InPd4BiSb2 (Imm2)

InPd4BiSb2 was built from InPd4Sb3 (Imm2; itself a constructed crystal) by replacing 33.3% of the Sb by Bi in an ordered pattern.

Structure relaxed by r2SCAN in our DFT code. Relaxed separately: the hybrid HSE06 (our DFT code) and PBEsol (our DFT code).

Computing times, on virtual CPUs of a shared AMD EPYC server
Method | k-points | One run
r2SCAN (our DFT code) | 10×10×10 | 3.1 min on 2 CPUs
PBEsol (our DFT code) | 10×10×10 | 3.6 min on 1 CPU
r2SCAN+SOC (our DFT code) | 10×10×10 | 5.7 min on 6 CPUs
HSE06 (our DFT code) | 8×8×8 | 78 s on 16 CPUs
PBEsol+DMFT (w2dynamics) | 8×8×8 | not given
One run is the wall time to compute the 8-atom cell from scratch, at fixed geometry with those k-points, plus any analysis of its bands, orbitals and charges, which differs between methods. DMFT's k-points and times are for primitive cells, which can have fewer atoms, and one run covers its bands and all the iterations of its loop.

HSE06 tends to make a metal's bands too wide and its moments too large, so a GGA is often nearer to measurement. The density of states is a broadened average over interpolated bands, and can be 20% or more from the value at the Fermi level itself.

data_InPd4BiSb2
_symmetry_space_group_name_H-M 'Imm2'
_symmetry_Int_Tables_number 44
_cell_length_a 4.135
_cell_length_b 11.478
_cell_length_c 7.04
_cell_angle_alpha 90
_cell_angle_beta 90
_cell_angle_gamma 90
loop_
_atom_site_label
_atom_site_fract_x
_atom_site_fract_y
_atom_site_fract_z
Pd1 0 0.1295 0.0175
Pd2 0 0.3744 0.002
In1 0 0 0.347
Bi1 0 0.5 0.3458
Sb1 0 0.2498 0.6755

At 0 K, PBEsol finds no imaginary vibration at the zone centre. Its r2SCAN energy of mixing from InPd4Sb3 and InPd4Bi3 in the Imm2 structure is +6 meV/atom.

Formation energy (eV/atom): r2SCAN gives −0.428, HSE06 gives −0.565, PBEsol gives −0.423
Volume per atom (Å³): r2SCAN gives 20.88, HSE06 gives 20.69, PBEsol gives 20.41
Bulk modulus (GPa): r2SCAN gives 110, PBEsol gives 116
Density of states within 0.4 eV of E_F (states/eV per atom): r2SCAN gives 0.44, HSE06 gives 0.34, PBEsol gives 0.47
Shear modulus (GPa): r2SCAN gives 27, PBEsol gives 25
Debye temperature from elasticity (K): r2SCAN gives 203, PBEsol gives 196

It has no band gap in r2SCAN. It has none in HSE06 either. N12 in the program VASP has no result, as it relaxes the crystal to another structure. Dynamical mean-field theory (PBEsol+DMFT in w2dynamics; U = 5.1 eV and J = 0.7 eV on Pd d; a static U of 2 eV on Sb p) describes the paramagnet at 600 K. Such results depend on U and J, and some true Mott insulators stay metals. The paramagnet is a Fermi liquid. It has a mass enhancement of 1.0 and no large unscreened d moment.